Relaxed structures from a DFT study of one HF molecule in amorphous SiO2 of low density

They can include metastable forms, forms that only their symmetry keeps from distorting, and reference structures, such as a clean host or a free molecule. Many lattices were held, and may come from another functional. Learned potentials proposed many of the starting structures, and made any amorphous part.

A cell of the film with one added HF (1 F, 1 H, 72 O and 36 Si atoms), relaxed in r2SCAN+rVV10:
110
Lattice="12.6219 -0.3229 -0.1743 -0.3247 11.9577 0.0603 -0.176 0.0617 12.094" pbc="T T T"
O 9.482 7.791 -0.036
Si 10.434 6.463 0.134
O 2.952 3.035 0.416
Si 9.004 9.197 0.638
O 9.649 5.182 0.719
O 4.276 0.276 0.787
O 8.841 0.617 1.036
H 5.471 1.31 0.968
O 4.866 4.735 1.025
O 11.679 6.885 1.06
F 6.152 1.944 1.206
Si 8.253 4.527 1.151
Si 1.367 10.937 1.195
Si 5.997 9.109 1.326
O -0.002 10.096 1.252
O 7.602 9.025 1.439
Si 3.587 3.914 1.612
O 10.053 9.655 1.765
O 2.691 10.185 1.825
O 8.517 3.108 1.877
O 1.458 0.298 2.076
O 2.505 4.985 2.115
O 5.297 7.853 2.062
O 5.391 10.44 2.06
Si 3.959 11.175 2.131
O 7.624 5.637 2.152
Si 8.945 1.606 2.318
Si 11.538 9.719 2.318
Si 12.314 7.02 2.528
O 1.306 7.227 2.652
O 3.98 2.926 2.83
O 10.477 1.677 2.867
O 11.902 8.426 3.188
Si 2.256 6.069 3.276
O 11.713 10.987 3.289
O 4.057 -0.04 3.472
O 11.69 5.906 3.494
Si 0.765 0.23 3.555
O 8.099 1 3.565
O 6.149 4.115 3.582
Si 7.116 5.381 3.648
Si 5.037 7.51 3.634
O 3.658 6.681 3.791
Si 5.05 3.068 4.03
O 0.301 1.673 4.051
Si 11.452 1.975 4.118
O 6.291 6.653 4.202
O 11.748 3.534 4.288
O 5.747 1.667 4.4
O 1.418 5.343 4.47
O 4.981 8.874 4.479
O 8.395 4.997 4.56
Si 7.031 0.748 4.744
Si -0.193 5.274 4.725
O 1.454 11.494 4.673
O 6.275 11.148 4.919
Si 2.999 11.856 5
O 4.296 3.584 5.37
O 10.808 1.454 5.531
Si 5.247 10.054 5.542
O 3.29 1.247 5.823
O 3.804 10.741 5.846
Si 8.425 4.59 6.117
O 12.138 5.424 6.061
O 7.522 1.214 6.234
O 9.664 3.636 6.482
O 7.082 3.771 6.506
Si 3.927 2.543 6.558
Si 10.639 2.383 6.849
O 8.453 5.989 6.916
O 5.829 9.443 6.904
Si 6.865 2.334 7.233
O 12.067 3.049 7.253
O 5.265 2.122 7.396
O 2.868 3.252 7.534
Si 12.298 4.648 7.466
O 10.054 1.599 8.139
O 1.171 5.207 8.179
Si 7.783 6.442 8.308
O 7.514 8.039 8.354
Si 6.115 8.868 8.372
O 11.175 5.212 8.46
O 6.353 5.698 8.498
Si 2.535 4.457 8.561
O 3.73 5.536 8.61
O 7.606 2.309 8.675
O 4.941 7.859 8.882
Si 5.018 6.271 9.222
Si 9.085 2.127 9.344
O 6.206 10.101 9.408
O 8.787 5.973 9.466
Si 10.136 5.108 9.678
O 9.684 3.547 9.904
O 2.334 3.817 10.031
O 9.005 1.031 10.533
O 3.232 1.407 10.56
O 4.049 11.047 10.615
O 5.198 6.028 10.821
Si 5.575 10.542 10.82
O 4.836 3.454 10.875
O 10.878 5.907 10.871
Si 3.291 2.954 10.983
Si 3.401 0.055 11.392
O 6.476 11.747 11.447
Si 8.393 0.04 11.665
Si 5.491 4.695 11.71
O 8.722 10.492 11.667
O 5.491 9.272 11.836
O 1.611 11.389 11.773
O 7.068 4.464 11.974

A cell of the film with one added HF (1 F, 1 H, 72 O and 36 Si atoms), relaxed in r2SCAN+rVV10:
110
Lattice="12.6219 -0.3229 -0.1743 -0.3247 11.9577 0.0603 -0.176 0.0617 12.094" pbc="T T T"
O 9.448 7.75 0.001
Si 10.421 6.434 0.161
O 2.942 3.039 0.401
O 9.654 5.135 0.75
Si 9.001 9.174 0.659
O 4.271 0.302 0.77
O 8.842 0.606 1.032
O 4.869 4.712 1.022
O 11.662 6.872 1.085
Si 8.239 4.511 1.154
O 0.003 10.12 1.222
Si 1.378 10.958 1.169
Si 5.991 9.129 1.335
O 7.597 9.037 1.462
Si 3.591 3.888 1.612
O 10.065 9.617 1.776
O 2.691 10.216 1.828
O 8.406 3.059 1.857
O 1.453 0.327 2.042
O 2.516 4.941 2.149
O 5.291 7.864 2.062
O 5.386 10.458 2.063
Si 3.964 11.226 2.104
O 7.617 5.627 2.151
Si 8.945 1.591 2.316
Si 11.559 9.731 2.297
Si 12.33 7.028 2.536
O 1.318 7.194 2.632
O 4.033 2.88 2.795
O 10.465 1.73 2.86
O 11.969 8.457 3.177
Si 2.263 6.052 3.284
O 11.704 11.017 3.251
O 4.062 -0.012 3.465
Si 0.76 0.257 3.517
O 11.699 5.949 3.538
O 8.102 0.966 3.556
O 6.129 4.133 3.588
Si 5.036 7.514 3.631
Si 7.112 5.387 3.652
O 3.668 6.666 3.789
O 0.297 1.701 4.017
Si 5.053 3.063 4.034
Si 11.454 2.004 4.111
O 6.3 6.667 4.199
O 11.745 3.561 4.295
O 5.775 1.677 4.4
O 1.423 5.349 4.489
O 4.967 8.867 4.487
O 8.385 4.985 4.562
O 1.441 11.516 4.641
Si 7.038 0.731 4.745
Si -0.188 5.295 4.751
O 6.261 11.14 4.916
Si 2.987 11.859 4.976
O 4.277 3.572 5.361
O 10.818 1.46 5.518
Si 5.226 10.054 5.54
O 3.28 1.241 5.818
O 3.78 10.739 5.828
Si 8.422 4.578 6.121
O 12.157 5.433 6.09
O 7.534 1.193 6.232
O 9.668 3.631 6.472
O 7.086 3.75 6.517
Si 3.925 2.528 6.554
Si 10.645 2.38 6.844
O 8.444 5.976 6.917
O 5.808 9.457 6.909
Si 6.87 2.308 7.235
O 12.072 3.048 7.242
O 5.266 2.103 7.382
O 2.88 3.246 7.545
Si 12.286 4.642 7.49
O 10.057 1.598 8.132
O 1.161 5.193 8.217
Si 7.787 6.439 8.312
O 7.507 8.035 8.335
Si 6.114 8.872 8.368
O 11.148 5.213 8.458
O 6.353 5.696 8.511
Si 2.54 4.457 8.554
O 3.73 5.532 8.626
O 7.598 2.257 8.68
O 4.936 7.862 8.875
Si 5.02 6.281 9.223
Si 9.087 2.11 9.343
O 6.223 10.094 9.413
O 8.789 5.982 9.472
Si 10.13 5.092 9.694
O 9.619 3.55 9.898
O 2.326 3.81 10.041
O 9.034 1.007 10.53
O 3.241 1.403 10.533
H 0.691 3.748 10.489
F -0.248 3.664 10.605
O 4.068 11.057 10.602
O 5.184 6.046 10.826
Si 5.587 10.547 10.821
O 4.842 3.463 10.866
O 10.857 5.899 10.89
Si 3.313 2.932 10.986
Si 3.424 0.06 11.395
O 6.503 11.744 11.44
Si 8.419 0.016 11.658
Si 5.485 4.713 11.702
O 8.74 10.466 11.68
O 1.623 11.391 11.744
O 5.5 9.28 11.841
O 7.058 4.461 11.97

A cell of the film with one added HF (1 F, 1 H, 72 O and 36 Si atoms), relaxed in r2SCAN+rVV10:
110
Lattice="12.6219 -0.3229 -0.1743 -0.3247 11.9577 0.0603 -0.176 0.0617 12.094" pbc="T T T"
O 9.454 7.762 -0.015
Si 10.418 6.445 0.155
O 2.926 3.043 0.411
O 9.643 5.149 0.736
Si 9.001 9.182 0.655
O 4.262 0.298 0.778
O 8.847 0.619 1.025
O 4.861 4.718 1.026
Si 8.229 4.522 1.145
O 11.66 6.876 1.078
O 0.008 10.102 1.249
Si 1.382 10.94 1.183
Si 5.988 9.135 1.34
O 7.596 9.038 1.45
Si 3.59 3.882 1.617
O 8.421 3.073 1.845
O 10.066 9.621 1.772
O 2.697 10.208 1.847
O 1.451 0.317 2.047
O 7.611 5.635 2.147
O 5.291 7.87 2.07
O 5.392 10.465 2.073
Si 3.966 11.227 2.114
O 2.514 4.926 2.177
Si 8.933 1.601 2.311
Si 11.552 9.722 2.316
Si 12.321 7.021 2.533
O 1.308 7.187 2.634
O 4.05 2.87 2.791
O 10.457 1.73 2.869
O 11.948 8.439 3.19
Si 2.259 6.051 3.295
O 11.707 11.009 3.269
O 4.058 -0.009 3.472
Si 0.765 0.247 3.523
O 8.08 0.997 3.544
O 11.686 5.923 3.515
O 6.153 4.112 3.586
Si 7.11 5.386 3.648
Si 5.031 7.516 3.637
O 3.658 6.676 3.795
O 0.295 1.696 4.015
Si 5.066 3.05 4.035
Si 11.46 2.006 4.099
O 6.286 6.654 4.201
O 11.741 3.553 4.329
O 5.779 1.668 4.427
O 1.412 5.358 4.504
O 4.967 8.864 4.498
O 8.393 5.005 4.556
O 1.441 11.52 4.655
Si 7.053 0.719 4.759
Si -0.198 5.301 4.752
O 6.237 11.146 4.922
Si 2.992 11.86 4.987
O 4.281 3.576 5.351
F 9.092 11.153 5.397
H 9.984 -0.057 5.468
O 10.818 1.446 5.525
Si 5.223 10.052 5.551
O 3.286 1.243 5.826
O 3.771 10.73 5.838
Si 8.424 4.597 6.112
O 12.124 5.449 6.085
O 7.546 1.215 6.239
O 9.67 3.637 6.457
O 7.09 3.771 6.51
Si 3.925 2.539 6.552
Si 10.645 2.403 6.849
O 8.462 5.987 6.92
O 5.805 9.457 6.919
Si 6.87 2.33 7.23
O 12.077 3.057 7.236
O 5.269 2.125 7.385
O 2.871 3.254 7.529
Si 12.303 4.657 7.479
O 10.061 1.605 8.127
O 1.177 5.21 8.181
Si 7.786 6.447 8.308
O 7.514 8.042 8.348
Si 6.117 8.878 8.377
O 11.177 5.192 8.482
O 6.356 5.701 8.502
Si 2.544 4.46 8.556
O 3.735 5.543 8.585
O 7.609 2.299 8.675
O 4.944 7.865 8.888
Si 5.015 6.278 9.212
Si 9.087 2.116 9.342
O 6.223 10.1 9.423
O 8.786 5.971 9.468
Si 10.127 5.1 9.692
O 9.675 3.537 9.909
O 2.35 3.833 10.03
O 9.03 1.011 10.523
O 3.197 1.404 10.548
O 4.064 11.075 10.601
O 5.169 6.022 10.812
Si 5.578 10.556 10.825
O 4.835 3.429 10.895
O 10.864 5.891 10.892
Si 3.279 2.941 10.986
Si 3.411 0.065 11.402
O 6.5 11.752 11.444
Si 8.414 0.021 11.656
Si 5.469 4.696 11.7
O 8.743 10.477 11.678
O 5.484 9.292 11.849
O 1.62 11.367 11.756
O 7.048 4.462 11.965

A cell of the film with one added HF (1 F, 1 H, 72 O and 36 Si atoms), relaxed in r2SCAN+rVV10:
110
Lattice="12.6219 -0.3229 -0.1743 -0.3247 11.9577 0.0603 -0.176 0.0617 12.094" pbc="T T T"
O 9.455 7.746 -0.025
Si 10.415 6.423 0.14
O 2.922 3.004 0.451
Si 9.01 9.176 0.628
O 9.635 5.113 0.691
O 4.272 0.306 0.775
O 8.849 0.594 1.024
Si 8.227 4.487 1.131
O 4.851 4.694 1.062
O 11.647 6.852 1.076
Si 1.409 10.921 1.188
Si 6.006 9.159 1.311
O 0.044 10.067 1.255
O 7.612 9.04 1.439
Si 3.558 3.887 1.638
O 10.084 9.637 1.729
O 8.405 3.045 1.854
O 2.732 10.206 1.857
O 1.462 0.3 2.041
O 5.273 7.91 2.023
O 2.465 4.947 2.128
O 7.635 5.61 2.132
O 5.43 10.498 2.051
Si 3.993 11.236 2.111
Si 8.943 1.578 2.311
Si 11.562 9.711 2.297
Si 12.311 7.016 2.527
O 1.303 7.222 2.627
O 10.464 1.727 2.857
O 3.991 2.924 2.87
O 11.907 8.425 3.186
Si 2.259 6.075 3.257
O 11.717 10.992 3.256
O 4.086 0.005 3.471
Si 0.767 0.24 3.514
O 11.698 5.911 3.509
O 8.097 0.954 3.551
O 6.089 4.218 3.629
Si 7.123 5.438 3.637
Si 5.037 7.549 3.595
O 3.689 6.662 3.71
O 0.297 1.685 4.002
Si 11.46 1.996 4.102
Si 5.059 3.102 4.063
O 6.361 6.767 4.11
O 11.78 3.545 4.296
O 5.795 1.723 4.411
O 1.441 5.377 4.485
O 4.922 8.902 4.451
O 8.374 5.008 4.567
O 1.455 11.526 4.647
Si 7.038 0.737 4.749
Si -0.17 5.29 4.737
O 6.243 11.154 4.93
Si 2.999 11.879 4.976
O 4.316 3.614 5.433
O 10.815 1.464 5.509
Si 5.208 10.052 5.538
O 3.293 1.282 5.798
O 3.778 10.767 5.847
H 4.585 5.211 5.942
Si 8.4 4.583 6.12
O 12.152 5.44 6.069
O 7.546 1.194 6.234
F 4.759 6.096 6.249
O 9.65 3.632 6.466
O 7.067 3.743 6.51
Si 3.932 2.525 6.605
Si 10.64 2.389 6.83
O 8.408 5.963 6.94
O 5.784 9.42 6.891
Si 6.88 2.303 7.241
O 12.064 3.058 7.238
O 5.279 2.077 7.402
Si 12.3 4.654 7.468
O 2.901 3.257 7.587
O 10.067 1.596 8.119
O 1.17 5.198 8.187
Si 7.756 6.428 8.337
O 7.484 8.024 8.341
Si 6.088 8.857 8.361
O 11.174 5.219 8.456
Si 2.515 4.448 8.623
O 6.35 5.669 8.608
O 7.62 2.276 8.681
O 3.697 5.522 8.745
O 4.926 7.857 8.912
Si 9.109 2.115 9.335
Si 5.002 6.279 9.277
O 6.207 10.109 9.374
O 8.8 5.992 9.476
Si 10.137 5.111 9.675
O 9.684 3.547 9.885
O 2.257 3.785 10.072
O 9.067 1.023 10.53
O 3.197 1.402 10.555
O 4.076 11.086 10.588
Si 5.594 10.574 10.787
O 4.777 3.473 10.891
O 10.884 5.886 10.88
O 5.173 6.064 10.889
Si 3.242 2.935 11.012
Si 3.422 0.061 11.401
O 6.518 11.773 11.395
Si 8.43 0.021 11.64
O 8.742 10.468 11.647
Si 5.446 4.704 11.727
O 5.52 9.317 11.819
O 1.642 11.344 11.759
O 7.021 4.418 11.974

A cell of the film with one added HF (1 F, 1 H, 72 O and 36 Si atoms), relaxed in r2SCAN+rVV10:
110
Lattice="12.6219 -0.3229 -0.1743 -0.3247 11.9577 0.0603 -0.176 0.0617 12.094" pbc="T T T"
O 9.406 7.695 0.022
Si 10.433 6.423 0.163
O 2.966 3.025 0.407
Si 9.012 9.143 0.651
O 4.289 0.291 0.778
O 9.688 5.117 0.779
O 8.87 0.592 1.035
O 4.894 4.706 1.028
O 11.668 6.886 1.088
Si 8.262 4.504 1.163
O 0.03 10.129 1.196
Si 1.422 10.973 1.178
Si 6.014 9.122 1.348
O 7.62 9.043 1.48
Si 3.622 3.868 1.613
O 10.107 9.574 1.75
O 2.712 10.212 1.846
O 8.42 3.045 1.862
O 1.471 0.328 2.051
O 5.315 7.857 2.075
O 5.411 10.452 2.076
Si 3.992 11.221 2.115
O 2.546 4.907 2.178
O 7.637 5.619 2.159
Si 8.962 1.58 2.319
Si 11.584 9.718 2.296
Si 12.357 7.015 2.53
O 1.341 7.161 2.612
O 4.074 2.854 2.789
O 10.486 1.722 2.859
O 12.041 8.459 3.166
O 11.727 11.009 3.236
Si 2.286 6.034 3.293
O 4.082 -0.019 3.474
Si 0.78 0.253 3.529
O 11.713 5.955 3.543
O 8.129 0.95 3.563
O 6.162 4.115 3.597
Si 5.056 7.503 3.643
Si 7.136 5.377 3.66
O 3.684 6.663 3.798
O 0.311 1.694 4.026
Si 5.082 3.046 4.035
Si 11.469 2.003 4.111
O 6.317 6.652 4.209
O 11.762 3.56 4.286
O 5.802 1.66 4.407
O 1.433 5.354 4.503
O 4.992 8.857 4.499
O 8.414 4.981 4.567
O 1.461 11.508 4.646
Si 7.065 0.719 4.755
Si -0.178 5.295 4.755
O 6.288 11.129 4.931
Si 3.01 11.851 4.987
O 4.299 3.56 5.355
O 10.832 1.459 5.517
Si 5.251 10.042 5.553
O 3.302 1.232 5.825
O 3.803 10.729 5.835
Si 8.448 4.576 6.125
O 12.146 5.423 6.093
O 7.56 1.19 6.24
O 9.69 3.625 6.486
O 7.11 3.749 6.519
Si 3.943 2.525 6.557
Si 10.665 2.372 6.848
O 8.475 5.974 6.921
O 5.833 9.447 6.921
Si 6.891 2.308 7.238
O 12.093 3.035 7.253
O 5.288 2.103 7.383
O 2.893 3.243 7.534
Si 12.316 4.633 7.489
O 10.079 1.579 8.132
O 1.192 5.192 8.19
Si 7.808 6.431 8.314
O 7.536 8.027 8.348
Si 6.14 8.862 8.381
O 11.193 5.175 8.491
O 6.375 5.689 8.504
Si 2.563 4.451 8.56
O 3.755 5.534 8.591
O 7.625 2.263 8.683
O 4.964 7.854 8.889
Si 5.036 6.266 9.216
Si 9.109 2.089 9.345
O 6.248 10.085 9.425
O 8.804 5.951 9.473
Si 10.144 5.075 9.699
O 9.685 3.513 9.912
O 2.383 3.821 10.034
O 9.053 0.986 10.53
O 3.257 1.398 10.535
O 4.092 11.048 10.61
O 5.199 6.017 10.818
Si 5.608 10.535 10.831
O 4.877 3.427 10.893
O 10.873 5.841 10.914
F 11.598 8.797 10.852
Si 3.324 2.935 10.981
Si 3.452 0.062 11.394
O 6.522 11.733 11.453
H 12.005 9.191 11.609
Si 8.439 -0.003 11.664
Si 5.509 4.693 11.705
O 8.756 10.446 11.685
O 1.649 11.386 11.749
O 5.521 9.27 11.855
O 7.087 4.461 11.974

A cell of the film with one added HF (1 F, 1 H, 72 O and 36 Si atoms), relaxed in r2SCAN+rVV10:
110
Lattice="12.6219 -0.3229 -0.1743 -0.3247 11.9577 0.0603 -0.176 0.0617 12.094" pbc="T T T"
O 9.503 7.797 0.005
Si 10.428 6.452 0.132
H 0.58 7.621 0.063
O 2.897 3.1 0.414
Si 9 9.221 0.635
O 9.646 5.175 0.731
O 4.24 0.307 0.787
O 8.83 0.63 1.017
O 4.863 4.748 1.018
O 11.745 6.84 1.006
Si 8.232 4.533 1.142
Si 1.391 10.877 1.203
Si 5.99 9.161 1.324
O 0.024 10.025 1.306
O 7.599 9.044 1.43
Si 3.569 3.948 1.606
O 10.051 9.73 1.736
O 8.441 3.089 1.85
O 2.728 10.182 1.862
O 1.441 0.251 2.07
O 2.511 5.025 2.142
O 7.617 5.652 2.139
O 5.291 7.9 2.058
O 5.414 10.496 2.064
Si 3.972 11.232 2.116
Si 8.95 1.61 2.305
Si 11.522 9.708 2.329
Si 12.291 7.001 2.528
O 1.285 7.265 2.69
O 10.477 1.712 2.848
O 4.005 2.941 2.796
O 11.766 8.368 3.177
Si 2.257 6.113 3.297
O 11.722 10.945 3.33
O 11.678 5.848 3.449
O 4.066 -0.005 3.477
O 8.102 1.004 3.549
Si 0.772 0.2 3.553
O 6.135 4.154 3.576
Si 7.107 5.417 3.64
Si 5.035 7.557 3.628
O 3.655 6.732 3.803
O 0.296 1.648 4.028
Si 5.042 3.097 4.024
Si 11.461 1.966 4.107
O 6.292 6.693 4.187
O 11.786 3.514 4.3
O 5.767 1.706 4.377
O 8.387 5.029 4.55
O 1.422 5.377 4.488
O 4.987 8.912 4.482
Si 7.035 0.773 4.738
Si -0.189 5.269 4.721
O 1.465 11.491 4.682
O 6.282 11.178 4.924
Si 3.007 11.874 4.995
O 4.28 3.607 5.357
O 10.8 1.454 5.514
Si 5.253 10.085 5.548
O 3.287 1.27 5.811
O 3.815 10.774 5.859
O 12.113 5.439 6.043
Si 8.421 4.615 6.105
O 7.526 1.249 6.223
Si 3.915 2.565 6.549
O 9.656 3.647 6.451
O 7.076 3.801 6.498
Si 10.629 2.394 6.826
O 8.458 6.008 6.913
O 5.842 9.467 6.904
Si 6.859 2.363 7.224
O 12.052 3.065 7.237
O 5.26 2.15 7.38
O 2.856 3.273 7.524
Si 12.283 4.665 7.451
O 10.042 1.613 8.116
O 1.155 5.222 8.16
Si 7.773 6.463 8.299
O 11.157 5.23 8.443
O 7.511 8.06 8.36
Si 6.112 8.894 8.376
Si 2.523 4.481 8.548
O 6.34 5.722 8.473
O 3.718 5.561 8.577
O 7.599 2.33 8.667
O 4.936 7.882 8.875
Si 5.002 6.293 9.197
Si 9.081 2.138 9.326
O 6.198 10.128 9.409
O 8.767 5.981 9.464
Si 10.119 5.118 9.659
O 9.678 3.557 9.891
O 2.334 3.851 10.021
O 9.017 1.043 10.517
O 3.142 1.42 10.581
O 4.044 11.109 10.598
O 5.182 6.025 10.793
Si 5.557 10.589 10.813
O 4.814 3.434 10.902
O 10.859 5.91 10.861
Si 3.251 2.963 10.992
Si 3.377 0.071 11.415
O 6.48 11.787 11.425
Si 8.394 0.048 11.64
O 8.711 10.496 11.641
Si 5.466 4.704 11.692
F 1.15 8.004 11.685
O 5.482 9.324 11.836
O 1.605 11.343 11.78
O 7.046 4.462 11.967

A cell of the film with one added HF (1 F, 1 H, 72 O and 36 Si atoms), relaxed in r2SCAN+rVV10:
110
Lattice="12.0063 -0.0987 -0.417 -0.0958 12.1549 0.129 -0.4126 0.1279 12.502" pbc="T T T"
O 10.19 1.194 -0.191
O 7.914 2.515 -0.079
Si 7.577 4.073 -0.045
O 1.823 4.355 -0.011
Si 10.801 10.116 0.101
O 11.819 11.386 0.108
O 1.602 7.033 0.241
O 8.914 4.933 0.338
O 11.693 8.784 0.295
O 7.879 12.047 0.296
O 0.761 1.857 0.489
Si 0.564 3.462 0.517
Si 1.276 8.558 0.689
O 7.236 9.525 0.695
Si 7.133 7.915 0.759
O 6.46 4.314 1.105
O 9.689 10.32 1.262
Si 8.118 10.761 1.265
O 8.531 7.339 1.367
Si 9.124 5.861 1.663
O 5.89 7.51 1.72
O 0.212 3.97 1.99
O 10.676 5.958 2.071
O 1.829 8.683 2.204
Si 6.743 4.467 2.689
O 8.228 5.156 2.834
O 7.692 11.108 2.801
Si -0.009 5.234 2.961
O 1.262 6.225 3
Si 5.309 7.015 3.154
O 3.726 7.216 3.234
O 5.602 5.422 3.304
Si 2.158 7.547 3.314
O 6.767 2.998 3.354
O 8.586 1.074 3.998
O 11.771 4.481 3.992
Si 8.342 11.599 4.213
O 6.043 7.843 4.356
O 9.698 10.718 4.413
Si 7.574 2.245 4.533
O 8.667 8.235 4.483
O 11.314 8.571 4.662
O 1.811 8.079 4.8
Si 9.873 9.214 5.009
Si 7.372 7.56 5.234
O 8.396 3.378 5.318
O 7.414 5.943 5.372
O 6.497 1.559 5.526
Si 11.431 5.029 5.463
O 9.899 5.487 5.541
O 7.456 11.339 5.57
Si 0.571 7.983 5.836
Si 8.471 4.859 5.927
O 0.322 6.424 6.198
Si 6.534 0.138 6.299
O 4.996 11.575 6.297
O 11.643 3.817 6.486
O 9.792 9.279 6.629
O 7.421 8.168 6.753
O 3.286 9.628 7.094
O 0.901 8.705 7.245
O 2.572 12.18 7.218
Si 3.819 11.133 7.291
O 8.233 4.709 7.527
Si 8.831 8.393 7.571
O 6.944 0.46 7.85
O 10.795 1.66 7.873
O 1.362 2.235 7.907
O 9.513 6.949 7.882
Si -0.086 2.931 8.12
Si 2.239 8.907 8.119
Si 1.864 0.747 8.299
Si 8.706 5.77 8.648
O 2.85 7.489 8.629
Si 11.124 0.36 8.81
O 4.449 11.161 8.781
O 0.438 12.035 8.798
O 9.819 11.457 8.915
O 8.644 9.089 8.985
Si 6.973 0.35 9.48
O 2.913 0.886 9.541
O -0.086 3.784 9.489
O 7.533 6.502 9.458
O 2.03 9.812 9.471
O 9.638 4.974 9.678
O 5 6.508 9.816
F 11.599 8.344 9.753
Si 8.886 10.442 9.785
Si 3.543 7.113 10.046
O 7.382 11.013 9.973
Si 11.095 4.551 10.138
Si 4.065 12.08 10.059
O 5.547 0.712 10.198
O 11.416 0.871 10.315
O 8.047 1.287 10.282
H -0.387 7.501 10.326
Si 6.399 6.313 10.579
O 0.004 5.985 10.81
O 2.66 6.007 10.821
O 3.622 8.435 10.989
Si 2.686 9.763 10.977
O 6.539 4.778 11.091
O 9.575 10.184 11.208
O 3.584 11.088 11.241
O 10.95 3.795 11.552
Si 1.361 5.921 11.743
O 6.519 7.384 11.79
Si 11.277 0.857 11.918
Si 8.216 1.305 11.915
O 1.603 9.688 12.164

A cell of the film with one added HF (1 F, 1 H, 72 O and 36 Si atoms), relaxed in r2SCAN+rVV10:
110
Lattice="12.0063 -0.0987 -0.417 -0.0958 12.1549 0.129 -0.4126 0.1279 12.502" pbc="T T T"
O 10.195 1.22 -0.231
O 7.916 2.523 -0.084
Si 7.569 4.077 -0.028
O 1.9 4.346 0.037
Si 10.81 10.12 0.094
O 11.816 11.399 0.103
O 1.618 7.005 0.292
O 11.7 8.783 0.273
O 7.895 12.056 0.271
O 8.9 4.942 0.372
O 0.76 1.873 0.485
Si 0.594 3.484 0.491
Si 1.28 8.53 0.713
O 7.231 9.538 0.714
Si 7.122 7.929 0.787
O 6.45 4.3 1.124
O 9.69 10.321 1.246
Si 8.123 10.781 1.25
O 8.494 7.339 1.438
Si 9.1 5.86 1.704
O 5.849 7.527 1.712
O 0.174 3.998 1.946
O 10.651 5.977 2.108
O 1.796 8.682 2.237
Si 6.718 4.46 2.708
O 7.699 11.155 2.777
O 8.212 5.13 2.87
Si -0.034 5.229 2.954
O 1.239 6.217 3.032
Si 5.285 7.028 3.151
O 5.59 5.439 3.311
O 3.702 7.217 3.251
Si 2.132 7.54 3.341
O 6.71 2.997 3.385
O 8.555 1.101 4.036
O 11.736 4.438 3.969
Si 8.333 11.621 4.2
O 6.026 7.871 4.34
O 9.697 10.746 4.384
O 8.655 8.258 4.503
Si 7.496 2.232 4.57
O 11.296 8.592 4.709
O 1.787 8.071 4.828
Si 9.856 9.255 5.014
Si 7.341 7.605 5.238
O 8.257 3.378 5.406
Si 11.391 4.994 5.434
O 7.38 5.988 5.412
O 6.421 1.492 5.52
O 9.855 5.445 5.515
O 7.435 11.304 5.532
Si 8.419 4.878 5.935
Si 0.543 7.958 5.856
O 0.271 6.394 6.163
Si 6.501 0.066 6.286
O 4.979 11.465 6.293
O 11.596 3.798 6.47
O 9.738 9.374 6.629
O 7.361 8.24 6.748
O 3.278 9.526 7.135
O 2.54 12.07 7.171
O 0.882 8.618 7.296
Si 3.798 11.043 7.289
Si 8.777 8.466 7.548
O 8.214 4.757 7.563
O 6.945 0.346 7.827
O 1.343 2.164 7.754
O 9.486 7.02 7.792
O 10.789 1.666 7.879
Si -0.063 2.902 8.076
H 7.118 3.594 8.134
Si 1.842 0.698 8.219
Si 2.225 8.821 8.163
F 6.434 3.028 8.473
Si 8.8 5.833 8.648
O 2.844 7.421 8.708
Si 11.12 0.362 8.807
O 4.405 11.114 8.786
O 0.413 12.011 8.767
O 9.8 11.476 8.926
O 8.625 9.115 8.988
O 0.061 3.739 9.445
Si 6.951 0.37 9.459
O 2.892 0.891 9.453
O 9.847 5.033 9.534
O 1.961 9.733 9.503
O 7.669 6.506 9.552
O 5.106 6.59 9.781
Si 8.861 10.47 9.799
O 7.369 11.041 10.019
Si 4.031 12.092 10.023
Si 11.282 4.591 10.059
Si 3.635 7.128 10.097
O 5.515 0.709 10.163
O 11.448 0.86 10.307
O 8.032 1.304 10.259
Si 6.464 6.337 10.601
O 0.231 5.97 10.73
O 2.866 6.031 10.992
O 3.702 8.498 10.976
Si 2.687 9.764 10.981
O 6.538 4.803 11.116
O 9.602 10.162 11.189
O 3.51 11.138 11.223
O 11.038 3.842 11.472
Si 1.475 5.913 11.778
O 6.556 7.403 11.816
Si 11.285 0.872 11.907
Si 8.217 1.321 11.886
O 1.612 9.643 12.173
